Relaxed structures from a DFT study of an O vacancy holding one H in amorphous In-Ga-Zn oxide (In:Ga:Zn = 1:3:6)

They can include metastable forms and reference structures, such as a clean host or a free molecule. Learned potentials proposed many of the starting structures, and made any amorphous part.

A periodic cell (Ga21HIn7O83Zn42, charge +1), relaxed in r2SCAN:
154
Lattice="12.4841 0 0 0 12.4841 0 0 0 12.4841" pbc="T T T"
O 2.792 3.469 0.008
Ga 3.617 7.492 0.094
O 0.489 10.871 0.213
Zn 1.263 4.897 0.286
Zn 6.202 4.703 0.526
Zn 11.204 3.954 0.584
Zn 2.252 11.484 0.746
O 9.646 2.678 0.762
O 11.215 0.446 1.141
O 1.555 0.828 1.117
O 2.489 6.191 1.068
O 8.061 0.21 1.222
O 9.586 5.339 1.216
In 10.922 6.995 1.217
O 4.721 1.314 1.35
O 0.325 8.2 1.416
Zn 6.625 1.748 1.507
O 6.146 10.259 1.502
Zn 3.78 3.03 1.606
O 4.502 7.594 1.71
Ga 9.629 1.145 1.775
O 0.362 3.985 1.789
O 5.185 4.451 2.144
O 10.223 8.751 2.143
Ga 0.21 0.342 2.295
Ga 5.7 8.738 2.42
Zn 3.9 5.86 2.474
Zn 1.262 6.808 2.473
O 2.794 11.237 2.577
Zn 7.33 11.379 2.607
Zn 8.901 4.212 2.651
Zn 4.185 12.441 2.707
O 7.259 7.873 2.772
O 7.599 2.608 2.929
In 12.096 9.201 3.091
Ga 1.143 3.235 3.234
O 11.905 6.55 3.166
Ga 8.812 8.788 3.271
O 12.144 11.333 3.33
O 2.984 3.141 3.409
O 5.959 12.417 3.441
O 9.751 0.803 3.598
O 0.33 1.629 3.617
O 10.478 3.742 3.731
O 8.613 10.558 3.727
Zn 6.228 3.841 3.75
O 2.702 6.503 3.907
O 4.961 9.192 4.027
Zn 1.733 11.06 4.096
O 7.781 4.928 4.243
Ga 11.568 5.112 4.203
O 1.478 9.077 4.28
Zn 10.305 11.393 4.296
Zn 11.085 2.055 4.411
Zn 7.251 6.729 4.362
Zn 3.248 8.39 4.425
Zn 8.177 1.609 4.479
O 0.753 4.398 4.712
O 8.917 7.665 4.73
O 3.788 0.714 4.984
O 11.347 8.999 5.038
Ga 3.627 2.576 5.081
Ga 5.475 12.465 5.187
O 5.383 3.104 5.331
Ga 1.884 5.775 5.425
Ga 10.443 7.554 5.665
O 10.711 5.669 5.804
O 1.349 11.496 5.85
O 7.099 0.619 5.857
Zn 8.893 4.726 5.867
In 5.823 9.177 5.894
O 8.698 2.777 6.08
O 6.443 7.102 6.122
Zn 0.576 8.888 6.054
H 2.403 2.597 6.166
O 11.372 1.589 6.253
O 0.696 6.883 6.305
O 10.228 11.366 6.273
O 3.941 8.207 6.36
O 5.046 11.102 6.355
Zn 2.58 0.148 6.633
Zn 6.737 2.504 6.64
O 3.226 5.217 6.561
Zn 12.137 11.929 6.682
Zn 4.731 6.405 6.865
O 7.556 9.645 6.944
Zn 0.483 2.357 7.009
In 8.209 11.653 6.991
Ga 9.909 2.048 7.31
Zn 12.018 5.788 7.395
O 10.005 7.91 7.427
In 7.953 7.485 7.625
Zn 10.354 9.787 7.587
O 12.314 9.944 7.61
O 8.434 5.381 7.734
O 0.633 4.049 7.804
O 0.826 0.657 7.912
Zn 3.28 8.92 7.929
O 3.871 0.548 8.002
O 9.108 0.67 8.184
Zn 2.493 4.597 8.22
Ga 4.985 11.555 8.18
O 6.759 2.723 8.505
O 10.498 3.181 8.618
O 6.745 11.825 8.634
O 5.405 6.015 8.665
Zn 5.72 4.203 8.798
O 1.806 8.148 8.788
Ga 9.483 4.667 9.04
O 4.322 10.078 9.019
O 3.836 3.489 9.241
O 11.149 5.682 9.193
Ga 0.571 9.456 9.2
O 9.443 10.431 9.263
Ga 3.724 1.656 9.48
O 7.318 8.203 9.472
Zn 7.421 10.118 9.485
Zn 6.985 1.113 9.557
Zn 10.023 12.337 9.646
Ga 0.981 0.1 9.657
In 12.333 3.969 9.792
O 1.595 10.861 9.826
O 1.689 5.155 10.022
Zn 2.217 6.984 10.241
O 5.179 1.092 10.425
In 5.839 7.111 10.436
O 11.768 0.077 10.451
O 2.184 1.254 10.468
O 11.96 8.781 10.538
Zn 11.396 6.857 10.718
Zn 3.222 10.062 10.66
O 9.012 4.332 10.801
O 8.494 1.047 10.928
Zn 9.956 9.309 10.868
Zn 3.364 4.431 10.951
O 3.969 6.273 11.152
O 6.991 10.933 11.315
O 12.322 3.078 11.588
O 2.343 8.486 11.597
O 4.981 8.672 11.62
Ga 8.533 2.797 11.738
O 9.837 7.561 11.732
O 6.811 6.055 11.92
O 9.89 11.042 11.903
Zn 8.695 5.991 12.015
Ga 8.306 11.983 12.003
Zn 4.526 0.649 12.082
O 3.94 11.252 12.13
Zn 1.376 2.071 12.162
O 12.049 5.809 12.248
Zn 0.586 9.021 12.213
Ga 11.552 11.844 12.159
Ga 5.572 10.257 12.264
O 6.86 2.976 12.476

A periodic cell (Ga21HIn7O83Zn42, charge +1), relaxed in HSE06:
154
Lattice="12.4841 0 0 0 12.4841 0 0 0 12.4841" pbc="T T T"
O 2.776 3.485 0.011
Ga 3.623 7.5 0.089
O 0.487 10.87 0.208
Zn 1.265 4.913 0.334
Zn 6.21 4.702 0.521
Zn 11.21 3.939 0.576
O 9.651 2.661 0.75
Zn 2.246 11.479 0.769
O 11.205 0.431 1.147
O 1.532 0.823 1.103
O 2.489 6.216 1.081
O 8.06 0.214 1.211
O 9.602 5.333 1.216
In 10.943 6.975 1.221
O 4.724 1.328 1.349
O 0.323 8.213 1.425
Zn 6.633 1.758 1.494
O 6.159 10.235 1.488
Zn 3.783 3.042 1.599
O 4.498 7.613 1.705
Ga 9.625 1.138 1.769
O 0.361 3.947 1.786
O 5.184 4.464 2.139
O 10.232 8.719 2.133
Ga 0.203 0.339 2.291
Ga 5.704 8.735 2.422
Zn 3.907 5.881 2.468
Zn 1.288 6.862 2.503
O 2.787 11.276 2.595
Zn 7.322 11.375 2.587
Zn 4.164 0.017 2.744
Zn 8.917 4.222 2.669
O 7.256 7.861 2.759
O 7.6 2.617 2.922
In 12.08 9.207 3.083
Ga 1.145 3.221 3.237
O 11.924 6.534 3.151
Ga 8.808 8.776 3.236
O 12.139 11.325 3.322
O 2.982 3.123 3.403
O 5.962 12.399 3.439
O 9.746 0.81 3.59
O 0.328 1.62 3.612
O 10.489 3.75 3.748
Zn 6.238 3.851 3.743
O 8.626 10.545 3.675
O 2.723 6.507 3.923
O 4.985 9.17 4.04
Zn 1.713 11.045 4.101
O 7.785 4.941 4.242
Ga 11.586 5.115 4.203
O 1.479 9.065 4.272
Zn 10.284 11.396 4.291
Zn 11.089 2.051 4.406
Zn 7.255 6.741 4.371
Zn 3.26 8.393 4.45
Zn 8.174 1.615 4.471
O 0.768 4.399 4.701
O 8.915 7.679 4.707
O 3.817 0.718 4.958
O 11.353 8.972 5.023
Ga 3.648 2.577 5.071
Ga 5.491 12.45 5.181
O 5.395 3.11 5.32
Ga 1.903 5.761 5.425
Ga 10.42 7.556 5.655
O 10.716 5.681 5.792
O 7.107 0.608 5.851
Zn 8.896 4.727 5.867
In 5.833 9.181 5.903
O 1.36 11.52 5.851
Zn 0.565 8.842 6.043
O 8.681 2.78 6.078
O 6.456 7.117 6.135
H 2.464 2.596 6.181
O 11.334 1.584 6.251
O 0.717 6.856 6.313
O 10.217 11.353 6.27
O 3.963 8.219 6.379
O 5.055 11.102 6.355
Zn 2.581 0.195 6.61
Zn 6.731 2.494 6.637
O 3.24 5.22 6.565
Zn 12.144 11.897 6.684
Zn 4.74 6.416 6.888
O 7.556 9.663 6.942
In 8.207 11.659 6.998
Zn 0.386 2.342 7.09
Ga 9.879 2.048 7.307
Zn 12.015 5.768 7.382
O 9.98 7.912 7.409
In 7.948 7.483 7.636
Zn 10.346 9.783 7.59
O 12.311 9.918 7.604
O 8.449 5.391 7.737
O 0.629 4.039 7.822
O 0.798 0.647 7.926
Zn 3.293 8.949 7.937
O 3.865 0.554 8.001
O 9.114 0.66 8.181
Zn 2.494 4.577 8.207
Ga 4.983 11.568 8.172
O 6.736 2.714 8.499
O 10.501 3.191 8.588
O 6.739 11.831 8.631
O 5.409 6.007 8.684
Zn 5.694 4.186 8.817
O 1.824 8.166 8.787
Ga 9.49 4.664 9.037
O 4.316 10.111 9.028
O 11.15 5.683 9.194
Ga 0.571 9.451 9.194
O 3.82 3.478 9.252
O 9.441 10.424 9.272
Ga 3.712 1.648 9.485
O 7.292 8.204 9.456
Zn 7.419 10.12 9.482
Zn 6.96 1.115 9.568
Ga 0.966 0.097 9.667
Zn 10.014 12.333 9.655
In 12.343 4.011 9.809
O 1.576 10.861 9.824
O 1.69 5.176 10.002
Zn 2.24 6.999 10.234
O 5.159 1.099 10.439
In 5.847 7.102 10.444
O 11.76 0.072 10.463
O 2.175 1.247 10.465
O 11.969 8.776 10.536
Zn 11.393 6.86 10.723
Zn 3.208 10.083 10.66
O 9.015 4.323 10.792
O 8.483 1.044 10.927
Zn 3.336 4.441 10.947
Zn 9.968 9.313 10.885
O 3.973 6.274 11.159
O 6.989 10.932 11.318
O 12.306 3.072 11.562
O 2.352 8.492 11.599
O 4.992 8.66 11.613
Ga 8.54 2.793 11.733
O 9.845 7.557 11.737
O 6.821 6.054 11.915
O 9.885 11.047 11.908
Zn 8.706 5.988 12.021
Ga 8.302 11.981 11.999
Zn 4.511 0.63 12.093
O 3.943 11.238 12.142
Zn 1.367 2.084 12.159
O 12.06 5.81 12.248
Zn 0.595 9.022 12.216
Ga 11.549 11.841 12.166
Ga 5.574 10.242 12.26
O 6.871 2.982 12.466

A periodic cell (Ga21In7O84Zn42), relaxed in r2SCAN:
154
Lattice="12.4841 0 0 0 12.4841 0 0 0 12.4841" pbc="T T T"
O 6.891 2.99 0.069
Zn 1.236 5.006 0.13
Ga 3.604 7.508 0.06
O 0.452 10.848 0.332
Zn 11.34 3.791 0.547
Zn 6.219 4.726 0.558
O 9.676 2.765 0.817
Zn 2.251 11.464 0.8
O 2.486 6.197 1.031
O 1.561 0.813 1.134
O 11.2 0.482 1.175
O 8.083 0.245 1.252
In 10.741 6.973 1.318
O 4.717 1.329 1.421
O 9.149 5.593 1.374
O 0.241 8.155 1.423
O 6.188 10.251 1.488
Zn 6.614 1.736 1.561
Zn 3.821 3.084 1.616
O 0.524 3.929 1.662
O 4.531 7.597 1.66
Ga 9.627 1.204 1.818
O 5.208 4.51 2.19
O 10.2 8.798 2.211
Ga 0.213 0.351 2.311
Zn 1.178 6.734 2.398
Ga 5.684 8.759 2.421
Zn 3.883 5.899 2.462
O 2.784 11.243 2.636
Zn 7.367 11.367 2.609
Zn 8.856 4.247 2.679
Zn 4.148 0.02 2.795
O 7.243 7.944 2.866
O 7.602 2.62 2.968
In 12.109 9.223 3.1
Ga 1.167 3.258 3.211
O 11.85 6.516 3.18
O 3.004 3.198 3.412
Ga 8.815 8.822 3.37
O 12.135 11.357 3.363
O 5.999 12.39 3.431
O 9.753 0.831 3.633
O 0.329 1.669 3.601
O 10.492 3.751 3.665
Zn 6.231 3.865 3.787
O 2.634 6.581 3.831
O 8.618 10.595 3.806
O 4.918 9.212 4.013
Zn 1.73 11.147 4.18
O 7.772 4.924 4.345
Ga 11.53 5.109 4.259
O 1.453 9.165 4.341
Zn 10.325 11.427 4.339
Zn 11.094 2.087 4.415
Zn 7.26 6.723 4.369
Zn 3.204 8.439 4.411
Zn 8.189 1.643 4.523
O 0.747 4.425 4.675
O 8.931 7.642 4.784
O 3.852 0.728 4.851
Ga 3.667 2.581 5.043
O 11.337 8.991 5.051
Ga 5.511 12.463 5.173
O 5.409 3.114 5.367
Ga 1.874 5.821 5.356
Ga 10.465 7.541 5.711
O 7.111 0.633 5.882
O 10.717 5.65 5.875
In 5.807 9.186 5.873
O 1.36 11.658 5.911
Zn 8.86 4.756 5.965
O 8.689 2.802 6.132
O 6.441 7.135 6.128
Zn 0.555 8.901 6.083
O 11.358 1.678 6.256
O 3.297 5.22 6.345
O 0.694 6.893 6.289
O 5.07 11.111 6.342
O 10.248 11.395 6.319
O 2.427 2.455 6.413
O 3.916 8.22 6.35
Zn 2.53 0.425 6.651
Zn 6.735 2.501 6.683
Zn 4.723 6.417 6.832
Zn 12.146 11.97 6.775
O 7.558 9.665 6.915
Zn 0.499 2.4 6.966
In 8.21 11.668 7.019
Ga 9.917 2.077 7.346
Zn 12.1 5.797 7.461
O 10.011 7.936 7.462
In 7.952 7.533 7.622
Zn 10.36 9.812 7.613
O 12.326 9.934 7.643
Zn 2.68 4.007 7.691
O 8.425 5.425 7.808
O 0.708 4.116 7.901
Zn 3.239 8.883 7.937
O 3.878 0.519 8.058
O 0.636 0.705 8.054
O 9.111 0.69 8.212
Ga 4.965 11.524 8.165
O 6.726 2.719 8.549
O 10.498 3.216 8.649
O 5.384 6.017 8.624
O 6.723 11.833 8.652
Zn 5.729 4.224 8.822
O 1.765 8.107 8.802
O 4.292 10.051 9.008
Ga 9.508 4.712 9.093
O 3.784 3.477 9.211
O 11.176 5.696 9.246
Ga 0.549 9.431 9.249
O 9.439 10.456 9.294
Ga 3.736 1.631 9.524
O 7.279 8.245 9.458
Zn 7.417 10.152 9.524
Zn 6.958 1.111 9.618
Ga 0.951 0.089 9.732
Zn 10.037 12.373 9.668
In 12.357 3.933 9.814
O 1.56 10.836 9.886
Zn 2.133 6.946 10.244
In 5.777 7.153 10.378
O 11.742 0.004 10.533
O 2.222 1.187 10.525
O 5.187 1.155 10.515
O 1.457 5.19 10.6
O 11.938 8.738 10.582
Zn 3.216 10.068 10.676
O 9.01 4.368 10.845
Zn 11.332 6.803 10.835
Zn 3.337 4.452 10.891
Zn 9.942 9.319 10.893
O 8.507 1.078 10.968
O 3.912 6.321 11.07
O 6.979 10.984 11.33
O 12.297 2.889 11.529
O 2.311 8.51 11.616
O 4.958 8.719 11.597
Ga 8.543 2.838 11.781
O 6.705 6.004 11.806
O 9.761 7.588 11.751
Zn 8.582 6.049 12.029
O 9.859 11.013 11.985
Ga 8.309 12.007 12.035
Zn 4.427 0.717 12.142
Zn 1.45 2.112 12.206
O 3.922 11.278 12.153
Ga 11.521 11.815 12.239
Zn 0.559 9.017 12.253
Ga 5.556 10.298 12.272
O 2.981 3.363 12.42
O 11.784 5.699 12.415

A periodic cell (Ga21HIn7O83Zn42, net moment 1 μB), relaxed in r2SCAN:
154
Lattice="12.4841 0 0 0 12.4841 0 0 0 12.4841" pbc="T T T"
O 6.898 2.945 0.039
Ga 3.617 7.566 0.117
Zn 1.105 5.307 0.208
O 0.439 10.861 0.302
Zn 11.352 3.699 0.492
Zn 6.228 4.675 0.542
Zn 2.245 11.518 0.717
O 9.671 2.748 0.84
O 11.209 0.504 1.136
O 1.572 0.835 1.097
O 2.452 6.302 1.127
O 8.113 0.209 1.313
O 4.863 1.145 1.444
O 0.664 3.767 1.411
O 9.105 5.604 1.414
In 10.736 6.926 1.366
O 0.189 8.102 1.355
Zn 6.687 1.731 1.56
O 5.969 10.398 1.614
Zn 3.914 2.875 1.682
O 4.642 7.552 1.659
Ga 9.655 1.191 1.87
O 10.136 8.806 2.11
O 5.226 4.412 2.167
Ga 0.227 0.37 2.259
Zn 3.959 5.851 2.385
Ga 5.644 8.795 2.509
O 2.845 11.126 2.509
Zn 4.463 12.002 2.516
Zn 8.909 4.236 2.727
Zn 1.273 7.018 2.675
Zn 7.399 11.38 2.705
In 12.031 9.324 2.917
O 7.649 2.59 2.993
Ga 1.129 3.203 3.065
O 7.224 8.086 3.053
O 11.896 6.498 3.187
O 2.966 3.081 3.339
O 12.262 11.386 3.311
Ga 8.903 8.823 3.443
O 0.302 1.661 3.568
O 10.62 3.746 3.575
O 5.987 12.326 3.595
O 9.792 0.796 3.679
Zn 6.262 3.837 3.794
O 8.655 10.592 3.85
O 2.848 6.421 3.905
O 1.425 8.916 4.043
Zn 1.782 10.968 4.023
O 4.795 9.238 4.058
Ga 11.566 5.127 4.319
O 7.781 4.911 4.364
Zn 7.389 6.738 4.438
Zn 11.099 2.093 4.456
Zn 10.394 11.291 4.456
Zn 8.198 1.584 4.554
O 0.804 4.361 4.568
Zn 3.168 8.302 4.585
O 9.194 7.509 4.7
O 11.227 9.336 4.883
Ga 3.61 2.629 5.082
Ga 2.45 5.086 5.106
O 3.694 0.782 5.173
Ga 5.395 0.073 5.279
O 5.412 3.062 5.354
Ga 10.719 7.638 5.733
O 7.053 0.675 5.935
O 10.719 5.498 5.924
In 5.801 9.261 5.857
O 1.361 11.196 5.863
Zn 8.895 4.76 5.988
Zn 0.502 9.229 5.953
O 8.723 2.79 6.123
O 6.457 7.188 6.134
O 11.431 1.709 6.307
H 2.193 2.529 6.268
O 0.034 7.339 6.29
O 3.939 8.296 6.43
O 5.004 11.147 6.411
O 10.213 11.482 6.41
Zn 2.511 0.045 6.653
Zn 6.766 2.552 6.704
O 3.123 5.513 6.741
Zn 12.13 11.932 6.79
Zn 4.764 6.531 6.936
O 7.553 9.712 6.875
Zn 0.62 2.403 6.985
In 8.161 11.714 7.043
Ga 9.941 2.083 7.353
Zn 12.05 5.89 7.446
O 9.956 8.002 7.415
In 7.956 7.566 7.627
Zn 10.275 9.851 7.685
O 12.213 10.071 7.733
O 8.386 5.439 7.833
O 0.842 0.602 7.888
O 0.674 4.146 7.926
Zn 3.198 8.913 8.007
O 3.797 0.514 8.053
O 9.061 0.745 8.238
Zn 2.55 4.457 8.186
Ga 4.946 11.56 8.242
O 6.756 2.778 8.571
O 10.482 3.218 8.676
O 5.348 6.046 8.712
O 6.71 11.84 8.701
O 1.726 8.073 8.825
Zn 5.734 4.257 8.876
Ga 9.472 4.71 9.097
O 4.282 10.068 9.062
Ga 0.503 9.416 9.235
O 3.788 3.524 9.288
O 11.147 5.707 9.259
O 9.373 10.477 9.356
Ga 3.683 1.66 9.498
O 7.236 8.271 9.455
Zn 6.965 1.149 9.617
Zn 7.377 10.168 9.586
Ga 0.96 0.071 9.662
Zn 9.976 12.385 9.68
In 12.288 3.965 9.846
O 1.55 10.819 9.859
Zn 2.169 6.957 10.294
O 5.158 1.111 10.417
O 2.13 1.256 10.439
In 5.778 7.185 10.444
O 11.743 12.481 10.438
O 1.512 5.152 10.639
O 11.906 8.739 10.585
Zn 3.195 10.123 10.706
Zn 11.248 6.837 10.819
O 9.033 4.357 10.867
Zn 9.907 9.336 10.942
O 8.513 1.057 10.991
Zn 3.378 4.421 11.109
O 3.91 6.313 11.174
O 6.999 10.948 11.424
O 12.249 2.8 11.464
O 2.322 8.534 11.635
O 4.968 8.753 11.669
Ga 8.566 2.82 11.787
O 6.708 5.955 11.792
O 9.714 7.593 11.76
O 9.884 11.039 11.995
Zn 4.378 0.98 12.1
Zn 8.581 6.029 12.055
O 3.915 11.386 12.102
Ga 8.323 12.004 12.082
Zn 1.449 2.205 12.216
Zn 0.543 9.025 12.226
Ga 11.54 11.862 12.178
O 3.335 2.959 12.328
Ga 5.503 10.379 12.313
O 11.698 5.652 12.378

A periodic cell (Ga21HIn7O83Zn42, net moment 1 μB), relaxed in HSE06:
154
Lattice="12.4841 0 0 0 12.4841 0 0 0 12.4841" pbc="T T T"
O 6.908 2.957 0.03
Ga 3.621 7.566 0.108
Zn 1.104 5.299 0.218
O 0.436 10.859 0.292
Zn 11.352 3.704 0.487
Zn 6.238 4.676 0.542
Zn 2.236 11.502 0.742
O 9.68 2.727 0.823
O 11.205 0.491 1.142
O 1.557 0.824 1.088
O 2.455 6.306 1.12
O 8.112 0.213 1.306
O 4.873 1.16 1.436
O 0.661 3.76 1.416
O 9.134 5.598 1.42
In 10.756 6.915 1.38
O 0.205 8.11 1.372
Zn 6.7 1.743 1.545
O 5.974 10.381 1.609
Zn 3.92 2.888 1.666
O 4.629 7.572 1.655
Ga 9.655 1.184 1.864
O 10.163 8.792 2.092
O 5.224 4.423 2.164
Ga 0.222 0.363 2.257
Zn 3.964 5.869 2.372
Ga 5.657 8.786 2.507
O 2.848 11.149 2.531
Zn 4.46 12.033 2.513
Zn 1.288 7.022 2.68
Zn 7.388 11.378 2.693
Zn 8.917 4.252 2.755
In 12.038 9.318 2.922
O 7.646 2.602 2.991
O 7.237 8.057 3.011
Ga 1.132 3.19 3.062
O 11.912 6.488 3.185
O 2.963 3.056 3.324
O 12.272 11.372 3.297
Ga 8.904 8.805 3.394
O 0.3 1.654 3.558
O 10.627 3.748 3.584
O 5.983 12.312 3.602
O 9.785 0.8 3.67
Zn 6.269 3.848 3.793
O 8.659 10.567 3.801
O 2.862 6.416 3.905
Zn 1.765 10.962 4.032
O 1.439 8.915 4.06
O 4.835 9.2 4.073
Ga 11.58 5.124 4.318
Zn 11.101 2.083 4.448
O 7.778 4.926 4.372
Zn 8.2 1.592 4.549
Zn 7.404 6.76 4.452
Zn 10.371 11.26 4.461
O 0.817 4.359 4.556
Zn 3.187 8.294 4.593
O 9.217 7.509 4.657
O 11.232 9.337 4.872
Ga 3.631 2.631 5.06
Ga 2.468 5.07 5.085
O 3.709 0.794 5.184
Ga 5.399 0.066 5.282
O 5.423 3.064 5.348
Ga 10.71 7.642 5.722
O 7.058 0.664 5.93
O 10.721 5.496 5.912
In 5.806 9.267 5.879
O 1.361 11.202 5.878
Zn 8.899 4.758 5.994
Zn 0.492 9.224 5.952
O 8.717 2.788 6.129
O 6.476 7.206 6.147
O 11.418 1.723 6.304
H 2.201 2.524 6.302
O 0.009 7.343 6.296
O 3.957 8.299 6.447
O 5.006 11.148 6.415
O 10.202 11.474 6.41
Zn 2.501 0.073 6.652
Zn 6.769 2.536 6.703
O 3.146 5.502 6.714
Zn 12.131 11.909 6.804
O 7.547 9.737 6.885
Zn 0.597 2.399 6.995
Zn 4.776 6.537 6.951
In 8.159 11.727 7.057
Ga 9.94 2.089 7.356
Zn 12.028 5.885 7.441
O 9.925 8.005 7.387
In 7.948 7.561 7.646
Zn 10.264 9.845 7.688
O 12.202 10.056 7.743
O 8.4 5.446 7.84
O 0.822 0.601 7.9
O 0.668 4.147 7.935
Zn 3.209 8.929 8.015
O 3.792 0.513 8.06
Zn 2.555 4.41 8.114
O 9.081 0.741 8.233
Ga 4.945 11.569 8.239
O 6.726 2.768 8.565
O 10.483 3.229 8.67
O 5.364 6.044 8.723
O 6.703 11.851 8.702
O 1.737 8.087 8.828
Zn 5.706 4.244 8.887
Ga 9.475 4.71 9.104
O 4.277 10.091 9.068
Ga 0.504 9.412 9.239
O 3.764 3.516 9.276
O 11.143 5.708 9.268
O 7.209 8.273 9.444
O 9.367 10.471 9.362
Ga 3.672 1.655 9.499
Zn 6.938 1.155 9.633
Zn 7.373 10.171 9.585
Ga 0.949 0.07 9.667
Zn 9.97 12.378 9.69
In 12.293 3.988 9.845
O 1.538 10.82 9.857
Zn 2.173 6.968 10.3
O 11.74 0.004 10.449
O 5.135 1.12 10.43
O 2.128 1.243 10.44
In 5.785 7.177 10.454
O 11.915 8.735 10.59
O 1.496 5.174 10.654
Zn 3.186 10.137 10.708
Zn 11.244 6.839 10.829
O 9.023 4.356 10.864
O 8.498 1.058 10.992
Zn 9.916 9.342 10.957
Zn 3.346 4.423 11.084
O 3.914 6.313 11.17
O 12.254 2.826 11.449
O 6.995 10.947 11.43
O 2.329 8.539 11.639
O 4.974 8.747 11.662
Ga 8.572 2.82 11.785
O 6.712 5.981 11.815
O 9.712 7.597 11.755
O 9.88 11.055 11.989
Zn 4.34 0.968 12.105
Zn 8.587 6.039 12.073
O 3.914 11.374 12.119
Ga 8.315 12.007 12.079
Zn 1.439 2.201 12.215
Zn 0.548 9.022 12.235
Ga 11.54 11.862 12.181
O 3.318 2.971 12.32
Ga 5.502 10.366 12.314
O 11.698 5.665 12.392

A periodic cell (Ga21HIn7O83Zn42, charge -1), relaxed in r2SCAN:
154
Lattice="12.4841 0 0 0 12.4841 0 0 0 12.4841" pbc="T T T"
O 6.903 2.963 0.018
Zn 1.151 5.167 0.135
Ga 3.62 7.506 0.057
Zn 11.388 3.723 0.495
Zn 6.229 4.697 0.501
O 0.405 10.791 0.482
O 9.708 2.752 0.781
Zn 2.248 11.473 0.825
O 2.503 6.187 1.046
O 1.524 0.798 1.077
O 8.07 0.239 1.269
O 11.149 0.455 1.253
In 10.737 6.968 1.312
O 9.123 5.625 1.362
O 0.238 8.123 1.399
O 4.759 1.304 1.452
Zn 6.631 1.725 1.535
O 0.689 3.788 1.511
O 6.16 10.283 1.485
Zn 3.862 3.064 1.67
O 4.543 7.592 1.66
Ga 9.579 1.24 1.871
O 5.255 4.518 2.151
O 10.199 8.817 2.163
Ga 0.22 0.368 2.312
Ga 5.705 8.766 2.399
Zn 3.916 5.884 2.471
Zn 1.234 6.829 2.465
Zn 7.329 11.386 2.644
Zn 8.921 4.265 2.652
O 2.726 11.359 2.702
Zn 4.14 0.073 2.851
O 7.731 2.592 2.892
O 7.26 7.961 2.863
In 12.091 9.273 3.033
O 11.868 6.493 3.136
Ga 1.257 3.277 3.184
O 3.083 3.216 3.45
Ga 8.84 8.832 3.36
O 12.163 11.392 3.425
O 5.976 12.41 3.492
O 0.352 1.718 3.55
O 10.573 3.744 3.578
O 9.753 0.832 3.677
Zn 6.328 3.864 3.693
O 2.695 6.599 3.842
O 8.616 10.597 3.797
O 4.946 9.241 3.99
Ga 11.56 5.106 4.242
O 1.448 9.09 4.224
Zn 1.673 11.089 4.219
O 7.838 4.94 4.305
Zn 11.133 2.095 4.405
Zn 7.298 6.736 4.373
Zn 3.24 8.477 4.411
Zn 10.307 11.446 4.385
Zn 8.199 1.685 4.551
O 0.808 4.483 4.61
O 9.004 7.616 4.733
O 3.84 0.844 4.956
O 11.343 9.025 5.007
Ga 5.516 0.103 5.23
O 5.635 3.008 5.237
Ga 3.756 2.76 5.262
Ga 1.863 5.907 5.367
Ga 10.525 7.547 5.707
O 7.154 0.661 5.914
H 1.504 1.565 5.918
O 10.738 5.625 5.854
In 5.838 9.267 5.852
Zn 8.886 4.776 5.959
Zn 0.564 8.994 6.043
O 8.708 2.838 6.15
O 6.45 7.181 6.106
O 1.4 11.273 6.071
O 11.289 1.643 6.219
O 0.586 6.943 6.228
O 3.943 8.355 6.344
O 5.076 11.179 6.345
Zn 2.503 0.326 6.427
O 10.217 11.341 6.354
O 3.163 5.551 6.58
Zn 6.787 2.566 6.73
Zn 4.732 6.549 6.892
O 7.569 9.677 6.936
Zn 12.133 11.784 6.869
Zn 0.488 2.143 7.033
In 8.193 11.687 7.047
Ga 9.922 2.054 7.345
Zn 2.848 3.791 7.318
Zn 12.166 5.692 7.401
O 9.974 7.905 7.44
In 7.922 7.506 7.645
Zn 10.266 9.774 7.67
O 12.234 9.839 7.698
O 0.814 3.938 7.793
O 8.471 5.417 7.814
Zn 3.185 8.97 7.911
O 3.705 0.508 7.98
O 0.227 0.579 8.219
O 9.097 0.696 8.239
Ga 4.898 11.586 8.169
O 6.713 2.742 8.594
O 10.542 3.187 8.64
O 5.495 6.06 8.622
O 6.67 11.857 8.649
Zn 5.644 4.225 8.838
O 1.776 8.102 8.804
O 4.235 10.11 9.02
O 3.735 3.482 9.146
Ga 9.568 4.686 9.078
O 11.272 5.64 9.208
Ga 0.523 9.382 9.274
Ga 3.632 1.635 9.447
O 9.411 10.47 9.351
O 7.284 8.279 9.473
Zn 7.377 10.189 9.536
Zn 6.893 1.115 9.654
In 12.471 3.853 9.721
Zn 10.054 12.409 9.681
Ga 0.838 0.05 9.832
O 1.483 10.806 9.96
Zn 2.193 6.911 10.204
O 5.067 1.057 10.422
In 5.785 7.184 10.395
O 2.107 1.235 10.45
O 1.485 5.162 10.637
O 11.925 8.696 10.612
Zn 3.189 10.102 10.698
O 11.666 12.425 10.694
O 9.04 4.353 10.826
Zn 11.326 6.762 10.797
Zn 3.331 4.384 10.906
Zn 9.911 9.303 10.917
O 8.493 1.048 10.974
O 3.931 6.288 11.08
O 6.937 11.015 11.334
O 12.307 2.866 11.459
O 2.317 8.487 11.61
O 4.952 8.752 11.617
O 9.763 7.549 11.719
Ga 8.571 2.814 11.755
O 6.716 6.003 11.785
Zn 8.592 6.017 12.001
Zn 4.269 0.99 12.116
O 9.794 10.919 12.105
Ga 8.295 11.984 12.059
Zn 1.45 2.189 12.241
Zn 0.573 9.014 12.244
O 3.867 11.353 12.155
O 3.291 3.038 12.302
Ga 5.491 10.384 12.278
O 11.739 5.668 12.413
Ga 11.447 11.729 12.371
